Relaxed point defects in YNiMg (P-62m)

Each is one defect in a periodic cell, named by the atoms that it adds and removes. Nearby atoms may have rearranged, and its site needn't be the most stable one. Unless it was free, the lattice is the bulk crystal's, which may come from another functional.

One interstitial H atom (HMg6Ni6Y6), relaxed in r2SCAN with the lattice free:
19
Lattice="-3.6412 -6.3067 0 7.2824 0 0 0 0 7.9049" pbc="T T T"
Ni 0.034 -4.192 1.773
Mg 1.916 -6.292 1.934
Mg -2.726 -4.772 1.934
Mg 0.911 -1.511 1.934
Ni 3.675 -2.089 1.959
Ni -3.608 -6.294 3.901
Y -0.596 -6.25 3.901
Y 2.131 -3.707 3.901
Y -1.435 -2.617 3.901
Ni 3.675 -2.089 5.844
Mg 1.916 -6.292 5.868
Mg -2.726 -4.772 5.868
Mg 0.911 -1.511 5.868
Ni 0.034 -4.192 6.03
Ni -3.608 -6.294 7.854
H 0.034 -4.192 7.854
Y 2.234 -3.685 7.854
Y 5.777 -2.539 7.854
Y 3.013 -0.044 7.854
